Relaxed surfaces of La2MgHfO6 (P21/c)

Miller indices refer to the conventional cell with roughly a = 5.7 Å, b = 5.8 Å, c = 9.8 Å, beta = 125.1°. A slab's termination, or an adsorbate's site, needn't be the most stable one. Unless it was free, the lattice is the bulk crystal's, which may come from another functional.

A (111) slab (8 Hf, 16 La, 8 Mg and 48 O atoms), relaxed in r2SCAN:
80
Lattice="8.0761 0 0 -0.1655 11.3953 0 0 0 26.6768" pbc="T T F"
O 3.814 3.743 8.062
O 7.895 7.591 8.109
O 3.781 9.377 8.145
O 0.102 1.908 8.181
O 5.974 11.161 8.675
La 6.06 8.563 8.924
La 6.269 2.746 9.031
La 1.774 8.489 8.983
La 2.073 2.587 9.14
O 6.087 5.2 9.053
Hf 4.026 5.408 9.082
Mg -0.048 5.823 9.135
Hf 4.034 11.123 9.134
Mg 8.072 0.121 9.171
O 2.078 6.097 9.151
O 2.106 0.002 9.343
O 4.337 1.63 10.007
O 0.362 4.011 10.203
O 4.543 7.208 10.205
O 7.813 9.674 10.182
O 7.662 1.195 10.809
O 3.771 4.516 10.797
O 7.804 6.781 10.903
O 4.218 10.251 10.868
O 1.991 8.41 11.408
O 2.067 2.281 11.826
La 1.921 5.807 11.756
La 5.859 5.776 11.816
Mg 4.092 2.769 11.862
Hf 0.056 2.865 11.899
Mg 4.005 8.485 11.896
Hf -0.005 8.555 11.932
O 6.108 3.344 11.964
La 2.135 11.305 11.964
La 6.11 11.24 12.112
O 6.048 8.608 12.386
O 4.442 1.08 13.027
O 3.746 6.769 13.017
O 0.249 10.314 13.003
O 0.561 4.449 13.141
O 3.482 9.766 13.535
O 7.842 1.741 13.65
O 3.794 3.902 13.674
O 0.297 7.447 13.66
O 6.071 5.608 14.29
La 6.008 2.976 14.565
La 1.907 2.91 14.713
Hf 4.047 5.661 14.745
O 6.011 10.871 14.713
Mg 0.116 0.052 14.814
Mg 0.037 5.731 14.781
Hf 3.987 11.35 14.778
O 2.141 0.539 14.851
La 2.122 8.409 14.921
La 6.26 8.439 14.861
O 2.052 5.806 15.269
O 7.901 3.965 15.809
O 4.314 7.434 15.774
O 4.622 1.625 15.868
O 0.271 9.7 15.88
O 4.305 4.541 16.495
O 7.576 7.007 16.472
O 3.681 10.205 16.473
O 7.947 1.19 16.669
O 2.102 2.818 17.333
La 2.135 0.233 17.537
Mg 4.212 2.699 17.506
Hf 0.009 3.093 17.542
O 1.965 8.119 17.526
Mg 4.09 8.392 17.542
La 6.015 0.075 17.646
Hf 0.016 8.808 17.595
O 6.031 9.016 17.624
La 2.269 5.726 17.694
La 6.058 5.653 17.753
O 6.144 3.055 18.001
O 4.106 0.912 18.496
O 0.261 4.839 18.531
O 4.223 6.624 18.568
O 0.229 10.472 18.615

A (010) slab (4 Hf, 8 La, 4 Mg and 24 O atoms), relaxed in r2SCAN:
40
Lattice="5.6599 0 0 -0.0319 8.0633 0 0 0 26.6784" pbc="T T F"
O 1.931 0.128 8.141
O 1.83 3.922 8.078
O 5.141 2.019 8.758
La 2.657 6.133 8.784
Mg 0.132 0.092 9.102
La 2.814 1.965 9.121
Hf 0.104 3.919 9.101
O 0.308 6.031 9.129
O 3.984 4.412 10.084
O 3.948 7.703 10.185
O 1.081 0.37 10.838
O 1.059 3.618 10.768
La 5.503 6.068 11.603
O 3.331 2.01 11.705
Mg 2.819 4.008 11.833
Hf 2.811 0.032 11.882
O 2.272 6.053 11.965
La 0.001 1.977 12.246
O 4.488 4.424 13.061
O 4.436 7.683 13.071
O 1.674 0.392 13.617
O 1.622 3.651 13.607
La 2.815 6.009 14.432
O 5.118 2.022 14.713
Hf 5.625 4.063 14.796
Mg -0.027 8.039 14.846
O 0.486 6.041 14.973
La 2.689 2.036 15.076
O 3.894 4.402 15.84
O 3.873 7.649 15.91
O 1.134 3.671 16.493
O 1.17 0.38 16.594
O 3.153 2 17.55
Mg 2.946 4.123 17.576
La 5.628 5.997 17.558
Hf 2.918 7.95 17.578
La 5.503 2.101 17.895
O 2.296 6.051 17.92
O 4.745 4.16 18.537
O 4.644 7.953 18.601

A (11-3) slab (8 Hf, 16 La, 8 Mg and 48 O atoms), relaxed in r2SCAN:
80
Lattice="8.0761 0 0 0.1208 11.4275 0 0 0 26.6816" pbc="T T F"
O 7.88 0.92 8.089
O 0.087 6.575 8.14
O 3.976 4.82 8.187
O 3.943 10.524 8.181
O 6.127 8.687 8.675
La 6.043 11.173 8.914
La 6.05 5.626 9.033
La 2.041 11.328 9.014
Hf 8.053 2.614 9.14
Mg 4.034 3.021 9.143
O 6.124 3.244 9.112
La 2.185 5.762 9.134
Mg 4.137 8.715 9.145
O 2.061 2.372 9.151
Hf 8.051 8.302 9.157
O 2.064 8.462 9.339
O 0.432 4.437 10.138
O 7.965 10.198 10.099
O 4.315 6.852 10.157
O 4.527 1.218 10.285
O 7.694 7.342 10.798
O 7.831 1.732 10.863
O 3.78 3.984 10.899
O 4.381 9.688 10.882
O 2.04 0.077 11.417
La 1.948 2.72 11.783
La 5.866 2.796 11.845
Hf 4.05 0.023 11.928
O 6.101 5.193 11.925
Mg 0.072 5.652 11.872
Hf 4.093 5.757 11.924
O 2.093 6.232 11.897
Mg 0.146 11.367 11.888
La 2.311 8.636 11.976
La 6.24 8.717 12.084
O 6.193 11.31 12.404
O 4.47 7.456 13.041
O 0.388 9.594 12.973
O 3.79 1.729 13.058
O 0.553 4.062 13.136
O 3.677 10.226 13.546
O 0.319 1.132 13.623
O 7.836 6.832 13.64
O 3.842 4.695 13.708
O 6.113 2.978 14.277
La 6.066 5.572 14.598
La 1.92 5.652 14.706
La 6.32 0.065 14.837
Hf 0.059 2.838 14.754
Mg 4.084 2.922 14.793
O 2.138 8.057 14.785
Hf 0.137 8.531 14.757
Mg 4.159 8.636 14.809
O 6.206 9.096 14.756
La 2.162 0.141 14.899
O 2.069 2.784 15.264
O 4.355 1.129 15.819
O 7.926 4.6 15.799
O 0.45 10.304 15.783
O 4.613 6.947 15.884
O 7.659 1.643 16.396
O 7.991 7.437 16.524
O 3.798 9.852 16.544
O 4.342 4.09 16.583
O 2.166 5.827 17.343
Hf 4.133 0.247 17.542
O 2.049 0.489 17.531
Mg 0.093 5.573 17.536
Hf 4.255 5.987 17.525
La 2.045 8.526 17.548
Mg 0.196 11.267 17.539
La 6.256 8.663 17.649
O 6.183 11.044 17.57
La 2.189 2.961 17.667
La 6.263 3.116 17.767
O 6.179 5.601 18.007
O 0.288 3.764 18.501
O 4.144 7.713 18.542
O 0.255 9.469 18.495
O 4.305 1.941 18.592

A (10-1) slab (4 Hf, 8 La, 4 Mg and 24 O atoms), relaxed in r2SCAN:
40
Lattice="5.7611 0 0 0 8.0633 0 0 0 26.4746" pbc="T T F"
O 4.838 8.028 8.097
O 4.929 4.125 8.16
O 2.573 2.012 8.43
La 0.15 2.104 8.75
La 0.125 6.028 8.923
Hf 3.052 0.114 9.026
Mg 3.099 3.977 9.034
O 2.669 6.121 9.107
O 1.232 0.343 10.133
O 1.211 3.771 10.204
O 3.958 0.379 10.725
O 3.941 3.705 10.818
O 5.48 6.056 11.225
Mg 5.725 0.006 11.781
La 2.571 2.036 11.789
Hf 5.701 4.063 11.819
La 3.016 6.059 11.836
O 0.125 2.056 12.334
O 1.593 4.527 13.019
O 1.646 7.649 12.986
O 4.527 4.502 13.489
O 4.474 7.624 13.456
O 3.006 2.032 14.14
La 0.135 6.092 14.639
Hf 2.821 0.024 14.656
La 5.451 2.051 14.686
Mg 2.845 4.082 14.694
O 2.6 6.095 15.25
O 1.061 0.383 15.657
O 1.078 3.708 15.75
O 4.092 0.317 16.271
O 4.113 3.745 16.342
Mg 0.218 0.11 17.441
Hf 0.171 3.974 17.449
O 5.549 6.03 17.367
La 3.006 6.123 17.551
La 3.031 1.984 17.725
O 5.454 2.076 18.045
O 2.048 8.026 18.315
O 1.958 4.123 18.377

A (11-3) slab (8 Hf, 16 La, 8 Mg and 48 O atoms), relaxed in r2SCAN:
80
Lattice="8.0761 0 0 0.1208 11.4275 0 0 0 27.389" pbc="T T F"
O 0.359 4.222 8.016
O 7.827 6.863 8.377
O 0.265 0.878 8.492
O 3.967 4.722 8.511
La 6.175 5.291 8.998
La 1.934 5.546 9.059
O 6.112 2.713 9.153
Hf 0.086 2.775 9.272
O 6.165 9.187 9.331
O 2.156 8.263 9.356
Mg 4.143 2.941 9.533
Hf 8.113 8.419 9.474
La 6.409 0.119 9.682
Mg 4.204 8.487 9.659
La 2.005 0.143 9.767
O 2.12 2.684 9.874
O 4.261 0.93 10.353
O 4.812 6.89 10.591
O 0.445 10.23 10.584
O 7.788 4.401 10.661
O 7.828 1.567 11.126
O 7.962 7.517 11.201
O 3.865 9.679 11.176
O 4.437 3.906 11.255
O 2.181 5.779 11.617
O 2.113 0.5 12.241
Mg 0.158 5.696 12.199
Hf 4.182 5.711 12.16
La 2.036 8.426 12.186
Hf 4.128 0.022 12.269
La 2.288 2.966 12.307
La 6.4 3.021 12.288
La 6.01 8.495 12.28
O 6.245 10.935 12.256
Mg 0.194 11.41 12.396
O 6.195 5.697 12.798
O 4.486 1.735 13.306
O 0.412 3.977 13.411
O 3.862 7.395 13.393
O 0.73 9.782 13.551
O 3.666 4.523 13.838
O 0.534 6.91 13.996
O 3.984 10.328 13.978
O 7.865 1.142 14.083
O 6.277 8.608 14.591
Mg 4.201 2.895 14.993
O 2.162 2.377 15.148
Hf 0.147 2.855 15.12
O 6.227 3.369 15.133
La 6.462 5.81 15.109
La 2.108 11.338 15.082
La 6.072 11.284 15.101
La 2.36 5.879 15.203
Hf 0.214 8.594 15.229
Mg 4.238 8.608 15.19
O 2.215 8.526 15.772
O 8.035 10.399 16.134
O 0.531 4.625 16.213
O 4.51 6.788 16.188
O 4.524 1.311 16.263
O 4.684 9.904 16.728
O 3.95 4.075 16.805
O 7.66 7.415 16.798
O 8.09 1.947 17.036
O 2.155 0.194 17.515
La 2.27 2.734 17.622
La 5.942 2.758 17.707
Mg 0.191 5.817 17.73
Hf 4.359 5.885 17.915
Mg 0.253 11.364 17.856
O 2.24 6.042 18.033
Hf 4.189 0.102 18.117
O 6.307 5.117 18.058
O 6.239 0.164 18.236
La 2.462 8.759 18.33
La 6.297 9.013 18.391
O 4.01 1.999 18.897
O 0.429 9.582 18.878
O 4.645 7.442 19.012
O 4.036 10.083 19.373

A (001) slab (4 Hf, 8 La, 4 Mg and 24 O atoms), relaxed in r2SCAN:
40
Lattice="5.6599 0 0 0 5.7611 0 0 0 31.7484" pbc="T T F"
O 3.533 2.767 7.821
La 5.655 3.178 8.095
O 1.072 1.678 9.394
O 1.458 4.405 9.398
Hf 2.817 2.784 9.702
Mg 0.081 0.019 10.015
O 4.463 4.111 10.104
O 4.103 1.274 10.343
La 5.63 2.675 11.838
O 2.334 3.046 11.777
La 2.95 5.488 11.8
O 0.618 0.174 11.896
O 4.527 4.1 13.41
O 4.037 1.167 13.46
Mg 2.865 2.875 13.828
Hf 0.038 0.012 13.88
O 1.193 1.689 14.281
O 1.682 4.568 14.266
La 2.817 0.245 15.846
O 3.429 2.711 15.875
La 0.124 3.126 15.902
O 5.172 5.592 15.873
O 1.259 1.687 17.483
O 1.748 4.57 17.468
Hf 2.904 2.893 17.869
Mg 0.076 5.755 17.921
O 4.075 1.219 18.338
O 4.565 4.048 18.289
La 5.651 2.608 19.948
O 2.324 3.054 19.852
La 2.972 5.555 19.91
O 0.607 0.165 19.972
O 4.499 4.155 21.406
O 4.138 1.23 21.644
Mg 2.861 2.899 21.734
Hf 0.125 5.665 22.047
O 1.484 1.525 22.351
O 1.869 4.559 22.354
La 2.946 0.297 23.654
O 5.069 5.647 23.928

A (010) slab (6 Hf, 12 La, 6 Mg and 36 O atoms), relaxed in r2SCAN with the first 24 atoms held:
60
Lattice="5.6599 0 0 -0.0319 8.0633 0 0 0 32.4395" pbc="T T F"
O 4.486 4.448 13.097
O 4.457 7.668 13.075
O 1.673 0.416 13.581
O 1.643 3.637 13.603
La 2.866 6.038 14.538
O 5.115 2.029 14.609
Mg 0 0 14.779
Hf -0.016 4.032 14.779
O 0.513 6.035 14.95
La 2.762 2.025 15.021
O 3.985 4.426 15.956
O 3.955 7.647 15.978
O 1.171 0.395 16.483
O 1.141 3.615 16.462
La 5.576 6.057 17.419
O 3.358 2.003 17.49
Hf 2.83 0 17.66
Mg 2.814 4.032 17.66
O 2.27 6.06 17.83
La 0.052 2.007 17.901
O 4.457 7.668 18.837
O 4.486 4.448 18.858
O 1.673 0.416 19.342
O 1.643 3.637 19.364
O 1.974 0.128 8.137
O 1.87 3.921 8.085
O 5.179 2.021 8.782
La 2.692 6.135 8.794
Mg 0.165 0.083 9.091
La 2.845 1.963 9.133
Hf 0.136 3.93 9.096
O 0.33 6.035 9.109
O 4.024 4.414 10.106
O 3.983 7.701 10.193
O 1.12 0.356 10.815
O 1.094 3.645 10.766
La 5.535 6.062 11.617
O 3.35 2.008 11.717
Hf 2.834 0.013 11.886
Mg 2.841 4.024 11.86
O 2.289 6.056 11.992
La 0.032 1.978 12.188
La 2.846 6.01 20.251
O 5.135 2.024 20.447
Hf -0.012 4.045 20.553
Mg -0.005 8.055 20.579
O 0.504 6.04 20.723
La 2.721 2.03 20.823
O 3.934 4.387 21.624
O 3.908 7.676 21.673
O 1.169 3.669 22.246
O 1.21 0.383 22.333
O 3.176 2.003 23.33
Mg 2.979 4.115 23.349
La -0.001 5.995 23.307
Hf 2.95 7.962 23.343
La 5.538 2.103 23.646
O 2.333 6.053 23.658
O 4.788 4.16 24.302
O 4.683 7.953 24.354

A (111) slab (12 Hf, 24 La, 12 Mg and 72 O atoms), relaxed in r2SCAN with the first 42 atoms held:
120
Lattice="8.0761 0 0 -0.1655 11.3953 0 0 0 32.3905" pbc="T T F"
O 0.541 4.436 13.143
O 3.502 9.779 13.534
O 7.802 1.697 13.61
O 0.355 7.412 13.623
O 3.827 3.913 13.703
O 6.078 5.656 14.234
La 6.006 2.976 14.611
La 1.884 2.928 14.684
O 6.004 10.835 14.723
O 2.148 0.528 14.811
Mg 0.038 5.681 14.767
Hf 4.076 5.681 14.767
La 6.268 8.434 14.85
Mg -0.045 11.379 14.767
Hf 3.993 11.379 14.767
La 2.146 8.387 14.923
O 2.074 5.707 15.3
O 4.325 7.449 15.831
O 7.797 3.95 15.911
O 0.35 9.666 15.924
O 4.651 1.583 16
O 7.611 6.927 16.391
O 4.465 4.559 16.479
O 3.67 10.239 16.467
O 7.937 1.06 16.559
O 2.112 2.803 17.091
La 2.04 0.123 17.468
La 5.994 0.075 17.541
Hf 0.11 2.828 17.624
Mg 4.148 2.828 17.624
O 2.038 7.982 17.579
Hf 0.027 8.526 17.624
Mg 4.065 8.526 17.624
La 2.301 5.582 17.707
O 6.092 9.07 17.668
La 6.255 5.534 17.78
O 6.184 2.854 18.157
O 0.359 4.596 18.688
O 3.83 1.097 18.768
O 4.46 6.813 18.781
O 0.519 10.126 18.857
O 3.645 4.074 19.247
O 3.813 3.739 8.074
O 7.892 7.589 8.096
O 3.781 9.377 8.145
O 0.103 1.908 8.175
O 5.971 11.163 8.664
La 6.056 8.557 8.913
La 6.266 2.747 9.028
O 6.083 5.202 9.044
La 1.769 8.49 8.971
La 2.068 2.584 9.146
Hf 4.021 5.407 9.087
Mg -0.048 5.82 9.126
O 2.077 6.1 9.147
Hf 4.035 11.123 9.136
Mg 8.069 0.118 9.157
O 1.939 11.392 9.344
O 4.337 1.626 10.018
O 0.363 4.007 10.199
O 4.542 7.21 10.213
O 7.799 9.67 10.176
O 7.665 1.191 10.791
O 3.762 4.523 10.807
O 7.808 6.779 10.888
O 4.228 10.255 10.872
O 1.995 8.429 11.388
O 2.067 2.28 11.838
La 1.912 5.815 11.765
La 5.859 5.776 11.813
Mg 4.099 2.783 11.873
Hf 0.038 2.856 11.892
O 6.106 3.35 11.935
Hf 0.001 8.545 11.92
Mg 4.007 8.489 11.897
La 2.136 11.305 11.966
La 6.12 11.247 12.103
O 6.057 8.591 12.405
O 3.712 6.796 13.049
O 0.244 10.3 12.992
O 4.472 1.115 13.057
O 0.474 1.714 19.341
O 7.79 7.394 19.333
O 3.776 9.605 19.398
O 6.039 11.314 19.986
La 5.977 8.658 20.288
La 1.884 8.6 20.425
Mg 0.179 0.02 20.494
O 6.156 5.16 20.455
Mg 0.087 5.727 20.517
Hf 4.148 5.654 20.499
Hf 4.019 11.36 20.471
La 2.273 2.694 20.626
La 6.403 2.734 20.578
O 2.119 6.23 20.553
O 2.191 0.081 21.003
O 4.454 1.73 21.503
O 7.868 9.649 21.519
O 0.423 3.987 21.583
O 4.597 7.319 21.599
O 7.72 1.3 22.178
O 3.823 4.502 22.192
O 4.297 10.235 22.215
O 7.925 6.884 22.373
O 2.081 8.513 23.047
O 2.109 2.41 23.244
La 2.118 5.926 23.244
Mg 4.193 8.391 23.234
Mg 4.233 2.689 23.264
Hf 0.164 3.103 23.303
O 6.179 3.308 23.347
Hf -0.015 8.782 23.255
La 2.416 0.019 23.42
La 5.996 5.763 23.363
La 6.041 11.348 23.477
O 6.126 8.742 23.726
O 4.083 6.601 24.216
O 0.24 10.528 24.245
O 4.37 0.921 24.294
O 0.372 4.771 24.317

A (11-3) slab (12 Hf, 24 La, 12 Mg and 72 O atoms), relaxed in r2SCAN with the first 42 atoms held:
120
Lattice="8.0761 0 0 0.1208 11.4275 0 0 0 32.3792" pbc="T T F"
O 0.563 4.092 13.164
O 3.667 10.197 13.518
O 0.395 1.159 13.628
O 7.819 6.861 13.646
O 3.849 4.652 13.686
O 6.137 2.904 14.221
La 6.029 5.561 14.622
La 1.907 5.635 14.67
O 6.206 9.108 14.739
Hf 0.072 2.861 14.765
Mg 4.11 2.861 14.765
O 2.134 8.042 14.792
Hf 0.132 8.575 14.765
Mg 4.17 8.575 14.765
La 6.312 0.087 14.861
La 2.191 0.16 14.908
O 2.083 2.817 15.309
O 4.37 1.07 15.844
O 7.824 4.562 15.902
O 0.521 10.289 15.885
O 4.673 6.953 16.013
O 7.656 1.63 16.366
O 4.505 4.02 16.477
O 7.959 7.513 16.535
O 3.853 9.722 16.495
O 2.17 5.765 17.07
La 2.062 8.422 17.471
La 6.016 8.496 17.518
Mg 0.083 0.008 17.614
Hf 4.121 0.008 17.614
O 2.119 0.541 17.587
Mg 0.143 5.722 17.614
Hf 4.181 5.722 17.614
O 6.244 10.903 17.641
La 2.346 2.948 17.71
La 6.3 3.021 17.757
O 6.192 5.678 18.158
O 4.51 1.722 18.733
O 0.403 3.931 18.693
O 3.858 7.423 18.751
O 0.706 9.814 18.862
O 3.689 4.491 19.215
O 7.879 0.91 8.088
O 0.088 6.566 8.146
O 3.972 4.815 8.18
O 3.944 10.515 8.175
O 6.128 8.672 8.662
La 6.04 11.161 8.909
La 6.045 5.62 9.027
La 2.04 11.319 9.003
O 2.059 2.366 9.137
Hf 8.053 2.607 9.133
Mg 4.032 3.013 9.131
O 6.125 3.238 9.097
La 2.183 5.751 9.137
Mg 4.139 8.706 9.141
Hf 8.049 8.297 9.156
O 2.062 8.468 9.339
O 0.434 4.424 10.146
O 7.95 10.187 10.111
O 4.311 6.846 10.153
O 4.527 1.211 10.28
O 7.701 7.347 10.804
O 7.835 1.728 10.861
O 3.771 3.976 10.885
O 4.402 9.679 10.877
O 2.044 0.06 11.392
La 1.939 2.715 11.781
La 5.862 2.785 11.828
Hf 4.051 0.01 11.922
O 6.103 5.185 11.902
Mg 0.063 5.661 11.877
Hf 4.097 5.742 11.915
O 2.096 6.233 11.889
Mg 0.153 11.376 11.896
La 2.301 8.639 11.966
La 6.253 8.717 12.093
O 6.195 11.333 12.425
O 0.398 9.628 12.99
O 3.754 1.704 13.06
O 4.488 7.421 13.062
O 7.841 1.162 19.317
O 0.498 6.879 19.319
O 3.975 10.383 19.389
O 6.255 8.678 19.954
La 6.196 11.293 20.286
La 2.073 11.372 20.413
O 2.156 2.349 20.49
Hf 0.155 2.841 20.464
Mg 4.19 2.922 20.502
O 6.226 3.398 20.478
Hf 0.202 8.573 20.457
Mg 4.221 8.634 20.483
La 6.467 5.798 20.551
La 2.314 5.868 20.598
O 2.209 8.523 20.987
O 0.482 4.607 21.494
O 4.493 6.855 21.519
O 8.047 10.332 21.502
O 4.628 1.235 21.575
O 7.802 7.372 22.099
O 8.018 1.736 22.226
O 3.819 4.159 22.233
O 4.5 9.823 22.268
O 2.191 0.114 23.04
Hf 4.28 0.286 23.223
La 2.07 2.832 23.242
Mg 0.221 5.57 23.248
Hf 4.275 5.976 23.246
O 2.194 6.216 23.242
Mg 0.235 11.305 23.238
O 6.204 5.345 23.282
La 6.284 2.963 23.353
La 2.334 8.691 23.376
La 6.409 8.849 23.47
O 6.322 11.338 23.717
O 4.165 2.017 24.233
O 0.281 3.768 24.199
O 0.43 9.496 24.205
O 4.45 7.673 24.291

A (11-3) slab (12 Hf, 24 La, 12 Mg and 72 O atoms), relaxed in r2SCAN with the first 42 atoms held:
120
Lattice="8.0761 0 0 0.1208 11.4275 0 0 0 33.0867" pbc="T T F"
O 0.706 9.814 13.518
O 3.689 4.491 13.871
O 7.842 1.155 14
O 0.538 6.881 13.982
O 3.993 10.374 14.04
O 6.28 8.626 14.575
La 6.172 11.283 14.976
La 2.05 11.357 15.023
O 2.156 2.336 15.145
Hf 0.154 2.869 15.119
Mg 4.192 2.869 15.119
O 6.228 3.402 15.092
Hf 0.215 8.583 15.119
Mg 4.253 8.583 15.119
La 6.456 5.809 15.214
La 2.334 5.882 15.262
O 2.226 8.539 15.663
O 0.543 4.583 16.238
O 4.513 6.792 16.198
O 7.967 10.284 16.256
O 4.695 1.247 16.366
O 7.799 7.352 16.72
O 3.875 4.016 16.848
O 4.648 9.742 16.831
O 7.981 1.807 16.889
O 2.192 0.06 17.424
La 2.085 2.717 17.825
La 6.039 2.79 17.872
O 2.262 6.263 17.941
Mg 0.165 0.016 17.968
Hf 4.204 0.016 17.968
O 6.266 5.197 17.994
Mg 0.226 5.73 17.968
Hf 4.264 5.73 17.968
La 2.489 8.67 18.063
La 6.443 8.743 18.111
O 6.335 11.4 18.512
O 0.546 9.653 19.047
O 3.88 1.718 19.105
O 4.653 7.444 19.087
O 0.729 4.108 19.215
O 3.833 10.213 19.569
O 0.366 4.235 8.031
O 7.816 6.879 8.349
O 0.268 0.894 8.48
O 3.963 4.725 8.527
La 6.173 5.298 9.002
O 6.102 2.711 9.114
La 1.94 5.543 9.082
Hf 0.073 2.787 9.283
O 6.154 9.179 9.347
O 2.16 8.247 9.372
Mg 4.144 2.947 9.546
Hf 8.11 8.42 9.454
La 6.404 0.135 9.655
Mg 4.202 8.475 9.658
La 2.005 0.173 9.753
O 2.114 2.68 9.891
O 4.268 0.932 10.374
O 4.804 6.878 10.606
O 0.445 10.238 10.551
O 7.757 4.405 10.664
O 7.784 1.556 11.1
O 7.965 7.504 11.177
O 3.871 9.66 11.194
O 4.441 3.894 11.275
O 2.189 5.787 11.635
La 2.046 8.383 12.14
O 2.114 0.491 12.236
Mg 0.152 5.679 12.218
Hf 4.196 5.688 12.21
La 6.001 8.452 12.229
Hf 4.127 0.012 12.275
La 6.397 3.026 12.343
O 6.24 10.906 12.274
Mg 0.191 11.412 12.331
La 2.324 2.963 12.354
O 6.195 5.716 12.828
O 4.507 1.693 13.363
O 0.438 3.961 13.383
O 3.869 7.42 13.368
O 0.549 1.179 19.719
O 3.98 4.638 19.703
O 7.988 6.906 19.724
O 6.3 2.884 20.259
La 2.094 5.636 20.733
La 6.097 5.573 20.743
Hf 0.291 8.587 20.812
Mg 4.348 8.615 20.756
O 6.375 9.121 20.813
La 6.493 0.147 20.857
La 2.372 0.216 20.947
Hf 0.222 2.911 20.877
Mg 4.266 2.92 20.869
O 2.304 8.108 20.85
O 2.229 2.812 21.452
O 8.053 4.705 21.812
O 4.529 1.095 21.91
O 0.668 10.367 21.892
O 4.71 7.043 21.987
O 4.737 4.194 22.422
O 7.69 1.721 22.481
O 4.094 9.789 22.536
O 0.15 7.667 22.713
O 2.305 5.92 23.196
La 2.413 8.426 23.334
Mg 0.216 0.124 23.429
La 6.091 8.464 23.432
Mg 0.274 5.652 23.54
Hf 4.384 0.179 23.632
O 2.258 0.352 23.714
O 6.461 10.848 23.74
Hf 4.345 5.812 23.804
La 2.478 3.056 24.005
O 6.393 5.888 23.972
La 6.321 3.302 24.085
O 0.456 3.874 24.56
O 4.15 7.705 24.606
O 4.679 1.721 24.737
O 4.052 4.365 25.056
